Relaxed structures from a DFT study of Co2(CO)8 adsorbed on bare Cu(111)

They can include metastable forms and reference structures, such as a clean host or a free molecule. Learned potentials proposed many of the starting structures, and made any amorphous part.

A slab (8 C, 2 Co, 64 Cu and 8 O atoms), relaxed in r2SCAN+rVV10 with the first 32 atoms held:
82
Lattice="10.07 0 0 -5.035 8.7209 0 0 0 27" pbc="T T F"
Cu 0 1.454 5
Cu 2.518 1.454 5
Cu 5.035 1.454 5
Cu 7.553 1.454 5
Cu -1.259 3.634 5
Cu 1.259 3.634 5
Cu 3.776 3.634 5
Cu 6.294 3.634 5
Cu -2.518 5.814 5
Cu 0 5.814 5
Cu 2.518 5.814 5
Cu 5.035 5.814 5
Cu -3.776 7.994 5
Cu -1.259 7.994 5
Cu 1.259 7.994 5
Cu 3.776 7.994 5
Cu 1.259 0.727 7.056
Cu 3.776 0.727 7.056
Cu 6.294 0.727 7.056
Cu 8.811 0.727 7.056
Cu 0 2.907 7.056
Cu 2.518 2.907 7.056
Cu 5.035 2.907 7.056
Cu 7.553 2.907 7.056
Cu -1.259 5.087 7.056
Cu 1.259 5.087 7.056
Cu 3.776 5.087 7.056
Cu 6.294 5.087 7.056
Cu -2.518 7.267 7.056
Cu 0 7.267 7.056
Cu 2.518 7.267 7.056
Cu 5.035 7.267 7.056
Cu -0.004 0.018 9.131
Cu 4.985 0.008 9.11
Cu 7.52 0.016 9.079
Cu 1.219 2.174 9.123
Cu 3.722 2.186 9.113
Cu 6.266 2.204 9.079
Cu 8.793 2.179 9.1
Cu -0.031 4.375 9.085
Cu 2.482 4.369 9.08
Cu 5.003 4.379 9.08
Cu 7.517 4.399 9.098
Cu -3.792 6.579 9.128
Cu -1.314 6.567 9.12
Cu 1.218 6.557 9.082
Cu 3.752 6.561 9.073
Cu 2.495 0.021 9.177
Cu 5 1.492 11.101
Cu 7.477 1.475 11.102
Cu 6.229 3.647 11.1
Cu -1.312 3.66 11.082
Cu 1.199 3.682 11.103
Cu 3.751 3.682 11.094
Cu -0.045 5.818 11.103
Cu 2.477 5.845 11.082
Cu 4.956 5.842 11.086
Cu 1.234 8.03 11.097
Cu 3.708 7.995 11.083
Cu -0.109 1.47 11.231
Cu -2.6 5.803 11.232
Cu -3.804 8.035 11.236
Cu 2.471 1.541 11.25
Cu -1.252 8.005 11.251
C 2.081 2.541 13.006
C -0.577 7.19 13.004
C -0.595 1.349 13.121
C -2.93 5.445 13.124
Co 1.292 0.877 13.473
Co -2.422 7.325 13.472
O 2.459 3.504 13.562
O 0.441 7.034 13.568
C -4.34 7.721 13.683
O 8.52 1.483 13.776
O 6.792 4.551 13.786
C 3.095 0.409 14.019
O 4.761 7.16 14.012
O 3.991 0.928 14.55
C 0.967 1.331 15.14
C -2.183 6.829 15.141
O 0.76 1.653 16.212
O -2.008 6.498 16.215

A slab (8 C, 2 Co, 64 Cu and 8 O atoms), relaxed in r2SCAN+rVV10 with the first 32 atoms held:
82
Lattice="10.07 0 0 -5.035 8.7209 0 0 0 27" pbc="T T F"
Cu 0 1.454 5
Cu 2.518 1.454 5
Cu 5.035 1.454 5
Cu 7.553 1.454 5
Cu -1.259 3.634 5
Cu 1.259 3.634 5
Cu 3.776 3.634 5
Cu 6.294 3.634 5
Cu -2.518 5.814 5
Cu 0 5.814 5
Cu 2.518 5.814 5
Cu 5.035 5.814 5
Cu -3.776 7.994 5
Cu -1.259 7.994 5
Cu 1.259 7.994 5
Cu 3.776 7.994 5
Cu 1.259 0.727 7.056
Cu 3.776 0.727 7.056
Cu 6.294 0.727 7.056
Cu 8.811 0.727 7.056
Cu 0 2.907 7.056
Cu 2.518 2.907 7.056
Cu 5.035 2.907 7.056
Cu 7.553 2.907 7.056
Cu -1.259 5.087 7.056
Cu 1.259 5.087 7.056
Cu 3.776 5.087 7.056
Cu 6.294 5.087 7.056
Cu -2.518 7.267 7.056
Cu 0 7.267 7.056
Cu 2.518 7.267 7.056
Cu 5.035 7.267 7.056
Cu 2.491 0.032 9.072
Cu 7.519 0.019 9.149
Cu 10.018 0.009 9.098
Cu 1.221 2.2 9.077
Cu 3.764 2.205 9.13
Cu 8.751 2.182 9.109
Cu -0.039 4.385 9.07
Cu 2.498 4.374 9.1
Cu 5.001 4.351 9.106
Cu 7.494 4.367 9.108
Cu -1.294 6.566 9.081
Cu 1.215 6.587 9.089
Cu 3.74 6.567 9.09
Cu 6.261 6.554 9.083
Cu 5.021 0.048 9.155
Cu 6.267 2.185 9.182
Cu -0.025 1.476 11.095
Cu 2.431 1.484 11.093
Cu -1.293 3.659 11.079
Cu 1.176 3.66 11.087
Cu -0.072 5.826 11.086
Cu 5 5.836 11.064
Cu -2.553 5.858 11.098
Cu 2.445 5.853 11.07
Cu -3.799 8.021 11.087
Cu -1.337 8.023 11.084
Cu 3.658 3.711 11.209
Cu 6.252 3.675 11.209
Cu 1.188 8.013 11.213
Cu 3.789 7.975 11.206
Cu 4.943 1.508 11.291
Cu 7.532 1.459 11.279
C 6.361 4.294 13.169
C 1.075 7.425 13.181
C 4.297 1.438 13.29
C 8.154 1.55 13.29
Co 4.925 3.156 13.322
Co 2.53 8.541 13.315
C 4.03 7.583 13.419
C 3.444 4.131 13.472
O 7.132 5.03 13.637
O 0.298 6.703 13.659
O 3.787 0.541 13.826
O 8.643 2.457 13.829
O 4.902 7.01 13.916
O 2.581 4.721 13.962
C 5.327 2.98 15.013
C 2.194 8.667 15.024
O 7.029 0.004 16.145
O 5.567 2.892 16.125

A slab (8 C, 2 Co, 64 Cu and 8 O atoms), relaxed in r2SCAN+rVV10 with the first 32 atoms held:
82
Lattice="10.07 0 0 -5.035 8.7209 0 0 0 27" pbc="T T F"
Cu 0 1.454 5
Cu 2.518 1.454 5
Cu 5.035 1.454 5
Cu 7.553 1.454 5
Cu -1.259 3.634 5
Cu 1.259 3.634 5
Cu 3.776 3.634 5
Cu 6.294 3.634 5
Cu -2.518 5.814 5
Cu 0 5.814 5
Cu 2.518 5.814 5
Cu 5.035 5.814 5
Cu -3.776 7.994 5
Cu -1.259 7.994 5
Cu 1.259 7.994 5
Cu 3.776 7.994 5
Cu 1.259 0.727 7.056
Cu 3.776 0.727 7.056
Cu 6.294 0.727 7.056
Cu 8.811 0.727 7.056
Cu 0 2.907 7.056
Cu 2.518 2.907 7.056
Cu 5.035 2.907 7.056
Cu 7.553 2.907 7.056
Cu -1.259 5.087 7.056
Cu 1.259 5.087 7.056
Cu 3.776 5.087 7.056
Cu 6.294 5.087 7.056
Cu -2.518 7.267 7.056
Cu 0 7.267 7.056
Cu 2.518 7.267 7.056
Cu 5.035 7.267 7.056
Cu 2.507 0.004 9.1
Cu 4.996 0.006 9.123
Cu 7.488 0.005 9.105
Cu 10.033 0.018 9.074
Cu 1.223 2.199 9.073
Cu 3.746 2.213 9.102
Cu 6.256 2.219 9.109
Cu 8.777 2.198 9.072
Cu -0.033 4.408 9.101
Cu 2.505 4.371 9.111
Cu 7.506 4.377 9.104
Cu 3.755 6.55 9.101
Cu 6.247 6.549 9.111
Cu -1.281 6.563 9.123
Cu 1.213 6.571 9.118
Cu 5.002 4.38 9.153
Cu -0.051 1.481 11.099
Cu 2.444 1.483 11.076
Cu 4.986 1.486 11.085
Cu 7.527 1.484 11.081
Cu -1.292 3.637 11.076
Cu 1.206 3.634 11.083
Cu -2.569 5.839 11.094
Cu 2.471 5.84 11.08
Cu -3.847 8.046 11.079
Cu 3.732 8.045 11.083
Cu 3.716 3.633 11.24
Cu 6.284 3.656 11.236
Cu -0.035 5.808 11.223
Cu 4.973 5.875 11.231
Cu -1.351 8.028 11.227
Cu 1.217 8.05 11.239
C 3.717 3.145 13.312
C 6.759 3.858 13.277
Co 5.019 4.405 13.315
C 0.431 5.527 13.253
C 4.505 6.151 13.257
Co -0.098 7.267 13.309
C -1.838 7.822 13.255
C 1.204 8.526 13.331
O 6.915 0.596 13.843
O 3.038 2.353 13.823
O 7.778 3.636 13.789
O 0.819 4.553 13.755
O 4.122 7.127 13.76
O -2.859 8.042 13.766
C 5.057 4.454 15.057
C -0.175 7.203 15.05
O 5.078 4.486 16.196
O -0.226 7.159 16.188

A slab (8 C, 2 Co, 64 Cu and 8 O atoms), relaxed in r2SCAN+rVV10 with the first 32 atoms held:
82
Lattice="10.07 0 0 -5.035 8.7209 0 0 0 27" pbc="T T F"
Cu 0 1.454 5
Cu 2.518 1.454 5
Cu 5.035 1.454 5
Cu 7.553 1.454 5
Cu -1.259 3.634 5
Cu 1.259 3.634 5
Cu 3.776 3.634 5
Cu 6.294 3.634 5
Cu -2.518 5.814 5
Cu 0 5.814 5
Cu 2.518 5.814 5
Cu 5.035 5.814 5
Cu -3.776 7.994 5
Cu -1.259 7.994 5
Cu 1.259 7.994 5
Cu 3.776 7.994 5
Cu 1.259 0.727 7.056
Cu 3.776 0.727 7.056
Cu 6.294 0.727 7.056
Cu 8.811 0.727 7.056
Cu 0 2.907 7.056
Cu 2.518 2.907 7.056
Cu 5.035 2.907 7.056
Cu 7.553 2.907 7.056
Cu -1.259 5.087 7.056
Cu 1.259 5.087 7.056
Cu 3.776 5.087 7.056
Cu 6.294 5.087 7.056
Cu -2.518 7.267 7.056
Cu 0 7.267 7.056
Cu 2.518 7.267 7.056
Cu 5.035 7.267 7.056
Cu 2.485 0.012 9.071
Cu 5.019 -0.001 9.088
Cu 7.522 0.018 9.149
Cu 10.008 0.006 9.108
Cu 1.223 2.196 9.076
Cu 3.74 2.214 9.099
Cu 6.268 2.188 9.091
Cu 8.759 2.189 9.098
Cu -0.019 4.377 9.069
Cu 2.5 4.396 9.127
Cu 4.978 4.387 9.1
Cu 7.515 4.38 9.081
Cu 6.236 6.546 9.11
Cu -1.288 6.555 9.083
Cu 1.256 6.562 9.155
Cu 3.734 6.571 9.181
Cu -0.041 1.505 11.091
Cu 2.45 1.452 11.082
Cu 4.985 1.459 11.065
Cu 1.197 3.625 11.089
Cu -1.292 3.68 11.083
Cu 6.251 3.669 11.06
Cu -2.544 5.84 11.098
Cu -0.062 5.812 11.086
Cu -3.817 8.034 11.08
Cu -1.33 8.008 11.086
Cu 7.499 1.552 11.207
Cu 3.735 3.578 11.205
Cu 5.005 5.835 11.208
Cu 1.19 8.008 11.209
Cu 2.466 5.794 11.29
Cu 3.729 8.053 11.275
C 5.591 5.591 13.167
C 0.623 8.233 13.173
Co 7.372 0.16 13.31
Co 3.874 4.954 13.314
C 2.068 5.287 13.279
C 4.138 8.533 13.276
C 7.279 1.933 13.431
C 3.973 3.185 13.461
O 6.614 5.883 13.641
O -0.396 7.938 13.652
O 1.042 5.297 13.828
O -4.905 8.51 13.821
O 7.208 2.975 13.926
O 4.05 2.143 13.952
C 3.919 5.383 15.008
C 2.289 8.495 15.012
O 3.966 5.624 16.121
O 2.24 8.281 16.131

The free adsorbate (8 C, 2 Co and 8 O atoms), relaxed in r2SCAN+rVV10:
18
pbc="F F F"
Co -1.182 -0.423 -0.01
C -1.341 -1.869 -1.054
O -1.462 -2.797 -1.703
C -2.139 -0.751 1.452
O -2.792 -0.975 2.359
C -2.21 0.584 -1.076
O -2.884 1.217 -1.74
C -0.44 1.239 0.644
O -0.797 2.235 1.129
Co 1.182 0.423 -0.014
C 1.344 1.858 -1.072
O 1.467 2.778 -1.732
C 0.44 -1.231 0.659
O 0.796 -2.221 1.156
C 2.138 0.767 1.446
O 2.79 1 2.351
C 2.209 -0.596 -1.068
O 2.881 -1.239 -1.726

A slab (8 C, 2 Co, 64 Cu and 8 O atoms), relaxed in rev-vdW-DF2 with the first 32 atoms held:
82
Lattice="10.204 0 0 -5.102 8.8369 0 0 0 27.3591" pbc="T T F"
Cu 0 1.473 5.066
Cu 2.551 1.473 5.066
Cu 5.102 1.473 5.066
Cu 7.653 1.473 5.066
Cu -1.276 3.682 5.066
Cu 1.276 3.682 5.066
Cu 3.826 3.682 5.066
Cu 6.378 3.682 5.066
Cu -2.551 5.891 5.066
Cu 0 5.891 5.066
Cu 2.551 5.891 5.066
Cu 5.102 5.891 5.066
Cu -3.826 8.1 5.066
Cu -1.276 8.1 5.066
Cu 1.276 8.1 5.066
Cu 3.826 8.1 5.066
Cu 1.276 0.737 7.15
Cu 3.826 0.737 7.15
Cu 6.378 0.737 7.15
Cu 8.928 0.737 7.15
Cu 0 2.946 7.15
Cu 2.551 2.946 7.15
Cu 5.102 2.946 7.15
Cu 7.653 2.946 7.15
Cu -1.276 5.155 7.15
Cu 1.276 5.155 7.15
Cu 3.826 5.155 7.15
Cu 6.378 5.155 7.15
Cu -2.551 7.364 7.15
Cu 0 7.364 7.15
Cu 2.552 7.364 7.15
Cu 5.102 7.364 7.15
Cu 5.057 0.011 9.213
Cu 7.616 0.028 9.189
Cu 10.181 0.02 9.199
Cu 1.246 2.22 9.198
Cu 3.796 2.229 9.193
Cu 8.897 2.231 9.2
Cu 6.347 2.265 9.232
Cu 2.522 4.438 9.19
Cu -0.044 4.453 9.218
Cu 1.22 6.643 9.214
Cu 3.816 6.646 9.215
Cu 6.353 6.638 9.24
Cu -2.548 8.834 9.242
Cu 7.599 4.447 9.252
Cu 5.087 4.46 9.263
Cu -1.301 6.647 9.279
Cu 5.05 1.509 11.214
Cu -1.33 3.676 11.234
Cu 1.232 3.671 11.234
Cu 3.741 3.699 11.233
Cu 2.503 5.916 11.209
Cu 1.257 8.14 11.219
Cu -3.869 8.166 11.234
Cu 3.772 8.177 11.232
Cu -0.047 1.504 11.268
Cu 2.502 1.501 11.259
Cu 7.604 1.512 11.257
Cu -2.6 5.919 11.312
Cu -0.012 5.86 11.39
Cu 5.018 5.986 11.391
Cu -1.285 8.138 11.445
Cu 6.288 3.712 11.464
C 0.36 5.62 13.343
C 4.669 6.291 13.34
C -0.571 8.235 13.32
C 5.601 3.669 13.355
Co 6.382 5.435 13.647
Co -1.354 6.478 13.641
C -3.109 7.278 13.937
O 5.143 0.156 13.971
O 4.984 2.927 14.018
C -2.064 4.639 13.95
O 1.221 5.153 13.984
O 3.815 6.78 13.975
O -1.623 3.621 14.328
O -3.55 8.3 14.308
C 6.018 5.316 15.379
C -0.983 6.629 15.368
O 5.767 5.237 16.494
O -0.722 6.739 16.479

A slab (8 C, 2 Co, 64 Cu and 8 O atoms), relaxed in vdW-DF2 with the first 32 atoms held:
82
Lattice="10.6168 0 0 -5.3084 9.1944 0 0 0 28.4661" pbc="T T F"
Cu 0 1.533 5.271
Cu 2.655 1.533 5.271
Cu 5.308 1.533 5.271
Cu 7.963 1.533 5.271
Cu -1.327 3.831 5.271
Cu 1.327 3.831 5.271
Cu 3.981 3.831 5.271
Cu 6.636 3.831 5.271
Cu -2.655 6.13 5.271
Cu 0 6.13 5.271
Cu 2.655 6.13 5.271
Cu 5.308 6.13 5.271
Cu -3.981 8.428 5.271
Cu -1.327 8.428 5.271
Cu 1.327 8.428 5.271
Cu 3.981 8.428 5.271
Cu 1.327 0.766 7.439
Cu 3.981 0.766 7.439
Cu 6.636 0.766 7.439
Cu 9.289 0.766 7.439
Cu 0 3.065 7.439
Cu 2.655 3.065 7.439
Cu 5.308 3.065 7.439
Cu 7.963 3.065 7.439
Cu -1.327 5.363 7.439
Cu 1.327 5.363 7.439
Cu 3.981 5.363 7.439
Cu 6.636 5.363 7.439
Cu -2.655 7.662 7.439
Cu 0 7.662 7.439
Cu 2.655 7.662 7.439
Cu 5.308 7.662 7.439
Cu 7.927 0.009 9.548
Cu 2.627 4.607 9.549
Cu 10.59 0.013 9.556
Cu 1.29 2.305 9.558
Cu 3.953 2.309 9.55
Cu 6.614 2.35 9.591
Cu 9.261 2.313 9.555
Cu -0.041 4.645 9.596
Cu 5.306 4.623 9.65
Cu 7.915 4.627 9.632
Cu 1.264 6.903 9.588
Cu 3.987 6.896 9.59
Cu 6.612 6.885 9.631
Cu -2.656 9.183 9.6
Cu -0.055 9.182 9.591
Cu -1.362 6.91 9.68
Cu 5.265 1.547 11.637
Cu 2.618 6.136 11.634
Cu -0.037 1.544 11.73
Cu 7.95 1.526 11.685
Cu 2.594 1.562 11.691
Cu -1.343 3.805 11.668
Cu 1.292 3.817 11.685
Cu 3.909 3.821 11.68
Cu -4.037 8.476 11.67
Cu 1.315 8.457 11.674
Cu 3.944 8.466 11.685
Cu -2.698 6.136 11.815
Cu 6.604 3.807 11.922
Cu -0.019 6.117 11.913
Cu 5.253 6.16 11.917
Cu -1.374 8.475 11.925
C 6.452 3.522 14.047
C 0.29 6.142 14.057
C 4.95 6.12 14.068
C -1.217 8.735 14.053
Co 6.728 5.423 14.518
Co -1.491 6.829 14.521
O 4.189 0.562 14.608
O 6.353 2.496 14.593
O 1.241 5.729 14.59
O 3.998 6.531 14.6
C -1.962 4.878 14.883
C -3.41 7.374 14.895
O -1.396 3.921 15.244
O -3.979 8.327 15.265
C 6.263 5.135 16.254
C -1.015 7.106 16.256
O 5.952 4.938 17.341
O -0.697 7.291 17.343

The free adsorbate (8 C, 2 Co and 8 O atoms), relaxed in rev-vdW-DF2:
18
pbc="F F F"
Co -1.19 -0.423 -0.008
C -1.344 -1.871 -1.069
O -1.462 -2.799 -1.734
C -2.163 -0.762 1.458
O -2.828 -0.994 2.364
C -2.222 0.592 -1.08
O -2.9 1.229 -1.752
C -0.44 1.241 0.66
O -0.794 2.238 1.163
Co 1.19 0.423 -0.012
C 1.345 1.859 -1.088
O 1.463 2.779 -1.764
C 0.44 -1.234 0.674
O 0.793 -2.225 1.189
C 2.162 0.778 1.451
O 2.827 1.02 2.355
C 2.223 -0.604 -1.072
O 2.901 -1.249 -1.736

The free adsorbate (8 C, 2 Co and 8 O atoms), relaxed in vdW-DF2:
18
pbc="F F F"
Co -1.238 -0.44 -0.008
C -1.402 -1.934 -1.094
O -1.52 -2.866 -1.755
C -2.244 -0.789 1.499
O -2.917 -1.022 2.399
C -2.302 0.602 -1.112
O -2.98 1.241 -1.782
C -0.452 1.267 0.677
O -0.805 2.265 1.177
Co 1.238 0.44 -0.012
C 1.403 1.922 -1.114
O 1.522 2.846 -1.785
C 0.451 -1.259 0.692
O 0.804 -2.252 1.204
C 2.242 0.806 1.492
O 2.915 1.049 2.39
C 2.302 -0.614 -1.103
O 2.981 -1.26 -1.766

A slab (8 C, 2 Co, 64 Cu and 8 O atoms), relaxed in rev-vdW-DF2 with the first 32 atoms held:
82
Lattice="10.204 0 0 -5.102 8.8369 0 0 0 27.3591" pbc="T T F"
Cu 0 1.473 5.066
Cu 2.551 1.473 5.066
Cu 5.102 1.473 5.066
Cu 7.653 1.473 5.066
Cu -1.276 3.682 5.066
Cu 1.276 3.682 5.066
Cu 3.826 3.682 5.066
Cu 6.378 3.682 5.066
Cu -2.551 5.891 5.066
Cu 0 5.891 5.066
Cu 2.551 5.891 5.066
Cu 5.102 5.891 5.066
Cu -3.826 8.1 5.066
Cu -1.276 8.1 5.066
Cu 1.276 8.1 5.066
Cu 3.826 8.1 5.066
Cu 1.276 0.737 7.15
Cu 3.826 0.737 7.15
Cu 6.378 0.737 7.15
Cu 8.928 0.737 7.15
Cu 0 2.946 7.15
Cu 2.551 2.946 7.15
Cu 5.102 2.946 7.15
Cu 7.653 2.946 7.15
Cu -1.276 5.155 7.15
Cu 1.276 5.155 7.15
Cu 3.826 5.155 7.15
Cu 6.378 5.155 7.15
Cu -2.551 7.364 7.15
Cu 0 7.364 7.15
Cu 2.552 7.364 7.15
Cu 5.102 7.364 7.15
Cu 5.065 0.003 9.248
Cu 7.586 0.003 9.217
Cu 10.17 0.019 9.185
Cu 1.242 2.227 9.184
Cu 3.8 2.244 9.222
Cu 6.339 2.25 9.228
Cu 8.897 2.226 9.184
Cu 2.543 4.428 9.227
Cu 7.603 4.434 9.223
Cu -0.031 4.472 9.216
Cu 3.809 6.631 9.221
Cu 6.331 6.63 9.229
Cu -1.294 6.651 9.249
Cu 1.228 6.658 9.243
Cu -2.554 8.836 9.216
Cu 5.07 4.436 9.285
Cu -0.046 1.498 11.243
Cu 2.479 1.496 11.21
Cu 5.056 1.503 11.234
Cu 7.633 1.503 11.212
Cu -1.304 3.687 11.21
Cu 1.225 3.681 11.212
Cu -2.601 5.912 11.238
Cu 2.509 5.914 11.228
Cu -3.894 8.145 11.211
Cu 3.787 8.147 11.212
Cu 3.763 3.679 11.4
Cu 6.372 3.697 11.398
Cu -0.033 5.883 11.391
Cu 5.045 5.949 11.4
Cu -1.365 8.135 11.392
Cu 1.246 8.154 11.394
C 3.688 3.251 13.495
C 6.809 3.828 13.476
Co 5.077 4.439 13.501
C 0.336 5.605 13.478
C 4.66 6.222 13.478
Co -0.075 7.387 13.493
C -1.812 7.988 13.46
C 1.312 8.578 13.497
O 7.149 0.477 14.025
O 2.95 2.516 14.021
O 7.813 3.555 14.005
O 0.64 4.607 14.003
O 4.351 7.218 14.004
O -2.821 8.247 13.99
C -0.119 7.385 15.248
C 5.112 4.45 15.256
O 5.134 4.457 16.404
O -0.146 7.385 16.396

A slab (8 C, 2 Co, 64 Cu and 8 O atoms), relaxed in vdW-DF2 with the first 32 atoms held:
82
Lattice="10.6168 0 0 -5.3084 9.1944 0 0 0 28.4661" pbc="T T F"
Cu 0 1.533 5.271
Cu 2.655 1.533 5.271
Cu 5.308 1.533 5.271
Cu 7.963 1.533 5.271
Cu -1.327 3.831 5.271
Cu 1.327 3.831 5.271
Cu 3.981 3.831 5.271
Cu 6.636 3.831 5.271
Cu -2.655 6.13 5.271
Cu 0 6.13 5.271
Cu 2.655 6.13 5.271
Cu 5.308 6.13 5.271
Cu -3.981 8.428 5.271
Cu -1.327 8.428 5.271
Cu 1.327 8.428 5.271
Cu 3.981 8.428 5.271
Cu 1.327 0.766 7.439
Cu 3.981 0.766 7.439
Cu 6.636 0.766 7.439
Cu 9.289 0.766 7.439
Cu 0 3.065 7.439
Cu 2.655 3.065 7.439
Cu 5.308 3.065 7.439
Cu 7.963 3.065 7.439
Cu -1.327 5.363 7.439
Cu 1.327 5.363 7.439
Cu 3.981 5.363 7.439
Cu 6.636 5.363 7.439
Cu -2.655 7.662 7.439
Cu 0 7.662 7.439
Cu 2.655 7.662 7.439
Cu 5.308 7.662 7.439
Cu 10.596 0.017 9.557
Cu 1.304 2.305 9.557
Cu 3.963 2.333 9.593
Cu 6.611 2.337 9.596
Cu 9.274 2.309 9.557
Cu 2.659 4.596 9.592
Cu 5.288 4.609 9.631
Cu 7.921 4.6 9.593
Cu -0.019 4.652 9.597
Cu -1.333 6.914 9.605
Cu 1.29 6.92 9.604
Cu 3.982 6.896 9.588
Cu 6.595 6.891 9.596
Cu -2.643 9.184 9.593
Cu -0.025 9.19 9.604
Cu 2.594 9.19 9.597
Cu -0.023 1.545 11.715
Cu 2.616 1.533 11.674
Cu 5.287 1.547 11.663
Cu 7.958 1.559 11.676
Cu -1.334 3.833 11.675
Cu 1.308 3.822 11.672
Cu -2.678 6.141 11.664
Cu 2.637 6.14 11.657
Cu -4.022 8.448 11.676
Cu 3.961 8.459 11.673
Cu 3.969 3.841 11.85
Cu -0.016 6.149 11.845
Cu 5.283 6.137 11.848
Cu -1.346 8.433 11.847
Cu 1.296 8.443 11.84
Cu 6.609 3.852 11.851
C 3.995 3.278 14.37
C 7.066 4.177 14.371
C 0.508 5.9 14.36
C 4.739 6.375 14.379
Co -0.018 7.667 14.448
C -1.812 8.106 14.375
C 1.25 9.007 14.371
Co 5.27 4.609 14.453
O 7.286 0.664 14.671
O 3.26 2.431 14.67
O 8.165 3.975 14.682
O 0.878 4.842 14.662
O 4.364 7.431 14.682
O -2.91 8.312 14.686
C 5.277 4.6 16.265
C -0.013 7.656 16.259
O 5.28 4.592 17.414
O -0.007 7.649 17.409
